Relaxed structures: amorphous Hf47Ti27Al26 oxide

A learned potential made each cell by melting and quenching, and DFT then relaxed it at 0 K.

A cell of the glass, with its volume free (Al10Hf16O65Ti9), relaxed in r2SCAN+rVV10:
100
Lattice="10.4102 0 0 0 10.4102 0 0 0 10.4102" pbc="T T T"
Al 7.685 9.019 0.031
O 3.866 1.591 0.056
O 9.097 10.259 0.086
Al 2.253 5.817 0.37
O 1.191 2.1 0.563
O 6.509 1.881 0.772
Hf 4.662 7.606 0.82
O 9.017 2.59 0.872
Hf 5.236 0.351 1.086
Hf 9.738 6.474 1.062
Hf 0.373 0.289 1.271
O 6.847 4.332 1.268
O 0.703 4.807 1.31
O 4.334 3.898 1.43
O 6.919 9.431 1.601
O 2.89 6.834 1.725
Hf 2.821 2.465 1.809
O 5.556 6.43 2.078
Al 8.211 3.463 2.205
O 1.187 9.067 2.185
O 4.403 9.059 2.277
O 8.664 7.738 2.384
O 8.842 5.193 2.467
Ti 5.617 4.741 2.606
O 4.168 1.178 2.655
O 9.225 0.295 2.776
O 1.324 1.236 2.905
O 0.532 6.666 2.88
Ti 1.982 7.683 3.08
Ti 7.968 9.367 3.121
O 2.276 3.778 3.201
O 6.878 2.886 3.315
O 9.562 3.004 3.476
Hf 0.337 4.68 3.461
O 6.41 0.012 3.839
Al 8.313 6.486 3.77
O 6.781 5.585 4.109
Hf 4.382 9.847 4.082
Hf 10.311 1.35 4.301
O 4.745 4.11 4.314
O 3.032 6.195 4.434
Ti 6.316 1.812 4.613
O 7.725 8.066 4.576
O 2.63 8.894 4.627
Al 2.994 4.389 4.766
O 9.476 5.694 4.863
O 9.696 9.894 5.063
O 4.608 1.122 5.315
O 1.217 4.383 5.254
O 4.99 8.317 5.307
O 7.837 1.266 5.502
O 1.764 0.777 5.61
Ti 5.972 4.912 5.62
O 1.023 7.3 5.61
Al 6.579 7.834 5.869
Hf 0.981 9.23 5.954
O 6.468 3.219 6.127
Hf 3.205 7.201 6.167
O 9.982 2.051 6.295
O 3.103 3.256 6.412
O 4.558 5.561 6.526
Ti 3.204 1.465 6.55
Hf 0.212 5.563 6.571
Ti 8.488 10.179 6.638
O 6.983 6.346 6.696
O 7.038 9.07 7.068
Hf 8.138 2.73 7.16
O 8.807 4.61 7.328
O 2.255 5.833 7.401
O 10.055 9.673 7.538
O 2.029 8.622 7.6
Al 0.511 2.155 7.746
O 9.861 7.004 7.817
O 4.613 7.592 7.808
O 4.119 0.306 7.868
O 0.8 3.876 7.936
O 8.096 0.83 7.974
Al 2.583 4.179 8.095
O 2.063 1.531 8.198
Al 4.749 5.865 8.434
Hf 5.429 9.274 8.451
Hf 8.121 6.092 8.554
O 4.27 4.074 8.683
O 7.097 2.822 8.929
O 9.682 2.298 8.993
Hf 0.53 8.431 8.959
O 6.319 5.37 9.194
Al 2.958 0.43 9.366
O 6.667 10.378 9.702
O 2.052 4.297 9.879
O 3.785 6.339 9.922
O 6.266 7.942 9.886
Ti 8.056 1.504 9.994
O 9.27 5.074 9.968
O 8.835 7.704 9.998
O 1.451 9.993 9.992
Ti 0.232 3.646 10.141
O 4.153 9.495 10.14
Hf 5.638 3.578 10.155
O 0.98 7.004 10.304

A cell of the glass, with its volume free (Al10Hf16O65Ti9), relaxed in r2SCAN+rVV10:
100
Lattice="10.4399 0 0 0 10.4399 0 0 0 10.4399" pbc="T T T"
O 0.405 4.851 0.028
O 5.885 5.673 0.002
O 3.263 5.181 0.238
Al 5.398 9.813 0.196
O 1.376 1.624 0.326
Ti 0.669 8.291 0.303
Hf 7.612 6.912 0.394
Hf 4.426 6.964 0.534
O 6.801 0.506 0.686
O 2.006 7.267 0.832
O 4.091 0.783 0.86
Ti 9.389 3.806 0.962
O 8.228 5.149 1.336
Hf 8.721 0.046 1.575
Hf 1.76 5.235 1.615
O 0.245 9.382 1.688
Hf 6.439 2.198 1.85
O 8.432 2.32 1.864
O 8.038 8.662 1.941
Al 1.595 2.299 1.989
O 5.034 9.113 2.036
O 0.372 3.557 2.157
O 6.473 6.853 2.286
O 2.824 3.56 2.372
O 3.832 6.156 2.382
O 6.119 4.077 2.512
Hf 3.779 0.113 2.799
O 1.929 0.863 2.921
O 7.156 0.414 3.082
O 4.834 1.902 3.216
Ti 7.347 5.494 3.214
O 9.708 0.531 3.309
O 1.36 6.356 3.273
Hf 6.554 8.722 3.352
O 2.654 8.838 3.473
Hf 4.366 4.156 3.564
O 9.047 5.413 3.65
Al 3.063 7.036 3.737
Hf 0.657 9.603 3.793
O 9.994 8.002 4.283
Al 10.361 6.223 4.459
O 7.343 7.182 4.642
O 6.177 5.002 4.72
O 3.56 5.569 4.72
O 4.553 10.336 4.71
Hf 8.36 0.924 4.786
O 4.738 7.808 4.753
Al 5.09 1.628 5.047
O 6.809 2.229 5.108
O 7.221 9.694 5.233
O 4.09 3.085 5.336
O 0.862 4.9 5.294
O 9.909 2.1 5.486
O 1.835 10.314 5.516
O 2.237 7.462 5.632
Ti 3.233 9.043 5.579
O 9.808 10.061 5.708
Ti 5.911 6.658 5.831
O 8.621 4.196 5.925
Al 2.3 5.677 5.883
Hf 8.708 8.272 5.969
Al 10.362 3.698 6.159
Ti 7.012 3.838 6.239
Al 0.625 0.976 6.303
O 9.635 6.521 6.31
O 4.979 1.264 6.796
O 1.479 2.537 6.796
O 6.621 7.974 6.953
O 3.007 4.888 7.2
O 6.184 5.347 7.156
Hf 5.932 9.946 7.188
O 3.824 9.026 7.304
Hf 3.509 2.788 7.389
O 7.862 0.304 7.553
O 7.213 3.026 7.933
O 10.371 4.306 7.872
O 9.351 8.388 7.909
O 0.116 0.846 8.002
Al 9.37 10.055 8.347
Hf 9.815 6.27 8.357
O 2.969 1.094 8.539
O 1.43 6.856 8.526
O 4.763 3.773 8.6
Al 2.862 8.246 8.711
Hf 0.607 2.654 8.924
O 5.783 0.137 9.019
Ti 2.6 5.364 8.967
O 3.885 6.81 8.96
O 2.356 3.491 9.085
Ti 6.296 4.47 9.084
O 8.024 5.757 9.096
Hf 7.438 1.499 9.31
O 1.473 9.343 9.395
O 9.217 2.721 9.865
O 8.957 0.053 9.981
Ti 2.67 0.381 10.058
O 3.756 9.062 10.129
O 9.606 7.368 10.302
O 6.152 8.188 10.339
O 6.501 2.97 10.399

A cell of the glass, with its volume free (Al8Hf17O66Ti10), relaxed in r2SCAN+rVV10:
101
Lattice="10.5812 0 0 0 10.5812 0 0 0 10.5812" pbc="T T T"
O 5.983 4.658 0.09
O 8.645 8.626 0.114
O 6.794 0.083 0.406
O 0.561 4.098 0.408
Al 6.682 8.825 0.504
O 4.205 2.846 0.662
O 8.115 2.917 0.739
Ti 1.667 5.689 0.735
O 6.684 7.041 0.735
Ti 4.407 4.607 0.98
Hf 10.345 7.898 1.048
O 0.627 9.702 1.122
O 1.905 1.617 1.331
Ti 9.074 4.494 1.399
Ti 3.935 1.418 1.663
Hf 8.013 1.072 1.755
O 1.956 7.267 1.772
Al 3.631 8.198 1.754
O 5.338 8.938 1.803
O 10.391 5.982 1.88
O 3.001 10.069 1.913
Al 1.159 3.189 1.954
O 4.369 6.415 2.006
O 2.36 4.535 2.232
Al 6.259 6.123 2.356
O 8.014 5.431 2.531
O 5.686 1.029 2.599
O 9.794 0.737 2.67
O 10.071 3.54 2.687
O 5.545 4.417 2.718
O 9.315 8.073 2.748
Hf 1.258 0.266 2.816
O 7.604 9.954 2.932
O 3.768 2.431 3.177
Al 5.867 9.894 3.192
O 7.832 2.233 3.498
O 1.135 2.206 3.656
Hf 2.825 5.924 3.76
Hf 9.68 6.379 3.813
O 6.239 7.072 3.821
Hf 5.872 2.81 3.853
O 3.409 7.999 3.859
O 0.663 9.193 3.875
Al 9.763 2.259 3.957
Hf 9.142 9.623 4.192
O 1.026 6.369 4.368
O 2.57 0.149 4.502
Ti 2.143 9.003 4.92
O 5.544 9.473 4.861
Hf 2.749 2.192 4.989
O 10.025 0.704 5.052
O 2.618 4.235 5.153
Ti 5.245 7.626 5.168
O 9.296 7.918 5.263
O 4.751 1.93 5.412
O 8.706 5.511 5.369
O 3.974 6.232 5.536
O 9.375 2.948 5.598
O 6.489 3.735 5.594
O 7.879 10.346 5.811
Al 8.126 4.083 6.26
O 6.78 7.492 6.337
Ti 8.925 1.206 6.451
O 1.51 8.818 6.534
O 1.706 1.926 6.631
Ti 8.563 6.976 6.691
Hf 2.998 5.048 7.001
O 4.604 8.565 7.029
Hf 6.536 9.434 7.141
Hf 5.624 2.496 7.155
O 7.735 2.565 7.332
O 5.292 0.495 7.629
O 10.351 6.719 7.553
O 4.212 3.716 7.656
O 8.181 5.277 7.815
O 10.017 0.869 7.865
Al 1.085 7.844 7.92
O 8.353 8.438 7.946
O 1.36 4.272 8.005
O 2.541 6.832 7.992
Ti 0.906 2.292 8.154
O 7.659 0.249 8.453
O 5.356 6.202 8.503
O 9.812 3.2 8.789
Hf 4.214 7.728 8.759
Hf 10.281 5.163 8.894
O 0.697 9.12 9.132
Hf 9.323 9.805 9.177
O 1.714 1.243 9.278
O 6.155 2.255 9.296
O 5.92 8.94 9.346
Hf 8.245 2.121 9.382
Ti 5.643 0.496 9.511
Hf 6.942 5.939 9.638
O 0.582 6.64 10.063
O 8.805 5.387 10.325
O 4.071 0.49 10.374
O 3.209 5.429 10.397
O 3.267 8.509 10.403
Hf 2.138 10.248 10.446
O 9.225 0.763 10.516

A cell of the glass, with its volume free (Al10Hf16O65Ti9), relaxed in r2SCAN+rVV10:
100
Lattice="10.4802 0 0 0 10.4802 0 0 0 10.4802" pbc="T T T"
Ti 5.388 7.38 0.165
O 4.452 9.046 0.323
O 9.447 8.087 0.351
O 5.598 0.745 0.554
O 2.788 0.947 0.634
O 3.727 6.355 0.708
O 1.839 8.128 0.692
O 7.757 3.195 0.809
Al 0.327 9.102 0.761
Ti 9.665 2.842 0.952
Ti 7.459 0.936 1.056
O 3.036 3.66 1.193
O 8.046 5.912 1.384
Al 7.93 8.033 1.425
O 0.845 3.032 1.634
O 5.445 3.736 1.676
O 0.822 6.025 1.791
O 6.179 7.662 1.837
O 9.19 1.332 1.944
Hf 4.102 1.848 1.923
O 7.481 9.775 1.924
Ti 7.037 4.436 2.331
Ti 2.779 7.047 2.285
O 0.5 9.955 2.252
Al 9.604 5.934 2.431
Hf 5.414 9.56 2.456
O 9.234 4.17 2.625
Al 2 3.892 2.753
O 9.032 7.649 2.829
O 3.55 10.354 2.791
O 5.81 1.158 2.886
O 4.234 7.788 3.18
O 2.753 5.501 3.315
Al 1.959 9.767 3.297
O 2.898 2.491 3.396
Al 10.07 0.523 3.454
O 1.749 7.973 3.623
O 7.335 3.283 3.777
O 6.447 5.74 3.809
O 1.259 0.496 4.348
Al 6.165 2.008 4.32
O 9.879 5.908 4.301
O 6.152 9.364 4.335
O 9.607 1.983 4.377
O 1.041 3.979 4.449
Ti 9.327 3.656 4.492
O 9.246 9.766 4.535
Hf 5.639 7.483 4.695
Ti 9.317 7.841 4.661
O 5.016 3.221 4.782
Hf 1.385 6.116 4.823
Hf 2.06 2.155 5.317
Hf 6.242 4.51 5.537
O 7.764 7.785 5.506
O 6.818 1.206 5.681
O 0.369 7.605 5.831
O 3.633 0.943 6.003
O 8.183 3.87 6.011
O 4.128 8.393 6.059
Hf 7.88 10.057 6.068
O 5.312 6.18 6.221
O 2.309 5.949 6.559
O 0.639 2.097 6.659
Al 3.36 9.84 6.703
O 3.028 3.301 6.815
O 1.631 9.856 7.036
O 8.769 1.063 7.219
O 5.829 3.451 7.253
Ti 7.514 2.434 7.423
Al 0.867 8.274 7.423
O 9.739 9.285 7.485
Ti 4.12 7.1 7.579
Hf 4.389 2 7.681
Al 2.673 4.704 7.721
O 7.173 9.222 7.747
Hf 0.205 0.741 7.995
O 6.225 1.28 8.294
O 4.197 10.282 8.29
O 8.113 6.342 8.444
O 2.595 8.024 8.356
O 4.06 5.453 8.51
O 2.197 1.24 8.681
O 8.208 3.358 8.722
O 0.159 7.193 8.693
O 5.222 7.835 8.746
Hf 8.672 8.144 8.824
O 1.838 4.559 9.304
Hf 6.052 9.986 9.288
O 4.003 2.85 9.478
Hf 2.729 9.809 9.731
O 0.694 9.925 9.735
O 10.418 2.095 9.834
Hf 8.007 4.966 9.816
O 7.961 0.276 10.006
Hf 1.902 2.556 10.195
Hf 0.93 6.169 10.205
O 7.09 8.309 10.213
O 6.089 5.601 10.267
Hf 4.405 4.557 10.438
O 9.925 4.864 10.398

A cell of the glass, with its volume free (Al8Hf16O64Ti10), relaxed in r2SCAN+rVV10:
98
Lattice="10.4877 0 0 0 10.4877 0 0 0 10.4877" pbc="T T T"
Hf 2.863 6.629 0.263
Hf 8.699 4.438 0.619
O 8.739 2.452 0.665
O 3.781 8.427 0.662
Ti 5.667 8.758 0.761
Hf 0.232 1.601 0.931
O 6.232 2.085 1.127
O 7.146 10.11 1.122
Hf 3.012 10.322 1.207
O 0.216 3.683 1.479
O 6.562 7.433 1.512
O 9.626 8.589 1.58
O 3.981 5.637 1.726
O 9.433 5.943 1.668
Hf 5.312 3.835 1.932
O 4.866 10.083 2.034
O 7.055 4.763 2.087
O 1.621 6.469 2.086
O 1.878 1.229 2.175
Al 8.484 9.864 2.34
Al 6.014 0.863 2.396
O 1.724 9.203 2.39
O 9.774 0.63 2.543
Ti 0.481 7.9 2.693
Hf 7.917 6.729 2.816
Ti 0.233 4.844 2.86
O 4.914 2.016 3.271
O 7.448 0.665 3.425
Ti 3.184 5.888 3.427
O 7.913 8.68 3.612
O 9.232 4.026 3.734
O 4.541 4.476 3.749
Hf 1.049 0.156 3.876
O 1.807 4.613 3.853
O 10.02 6.551 3.879
O 0.554 2.17 4.112
Hf 8.941 1.962 4.22
O 4.732 6.981 4.184
O 0.348 8.715 4.343
O 7.341 6.177 4.64
O 2.34 7.17 4.646
O 5.266 10.183 4.783
O 2.83 10.343 4.819
Ti 4.225 1.311 4.851
Ti 5.645 5.247 4.973
O 9.786 0.311 5.062
O 6.831 3.814 5.336
Al 0.673 6.974 5.307
Hf 3.989 8.49 5.32
Hf 7.212 9.695 5.273
O 2.949 2.675 5.397
Hf 1.013 3.337 5.679
Hf 8.679 4.958 5.71
O 0.236 5.23 5.826
O 7.618 1.129 5.926
O 9.442 2.874 6.024
O 5.084 2.032 6.277
O 4.423 5.159 6.256
O 5.841 8.468 6.382
O 8.491 9.347 6.816
Ti 3.795 3.513 6.893
O 0.721 7.763 6.895
Hf 9.562 0.731 7.042
O 0.939 1.599 7.023
O 8.843 6.596 6.99
O 3.561 7.626 7.136
Hf 6.903 2.604 7.232
O 1.977 4.189 7.38
O 7.977 4.302 7.504
Al 9.548 8.137 7.521
O 2.798 9.86 7.815
Al 2.068 8.281 7.934
O 5.362 3.786 8.103
O 6.462 6.385 8.083
Ti 5.313 7.741 8.076
O 3.354 2.351 8.292
O 0.059 9.825 8.272
O 8.446 1.686 8.398
Al 8.213 5.783 8.484
Hf 2.013 0.903 8.665
O 6.069 1.535 8.924
Ti 0.942 4.186 8.978
O 9.743 4.968 9.348
Al 5.569 5.125 9.274
O 9.188 7.836 9.266
O 4.369 6.438 9.412
O 5.866 8.87 9.415
Al 4.634 2.372 9.523
O 0.796 2.457 9.619
O 1.547 7.845 9.61
O 7.252 5.106 9.928
Ti 10.295 9.056 10.036
O 2.023 4.941 10.067
Hf 7.567 1.137 10.21
O 3.637 1.11 10.315
O 9.374 0.134 10.447
O 1.325 10.449 10.446
O 4.799 3.894 10.473
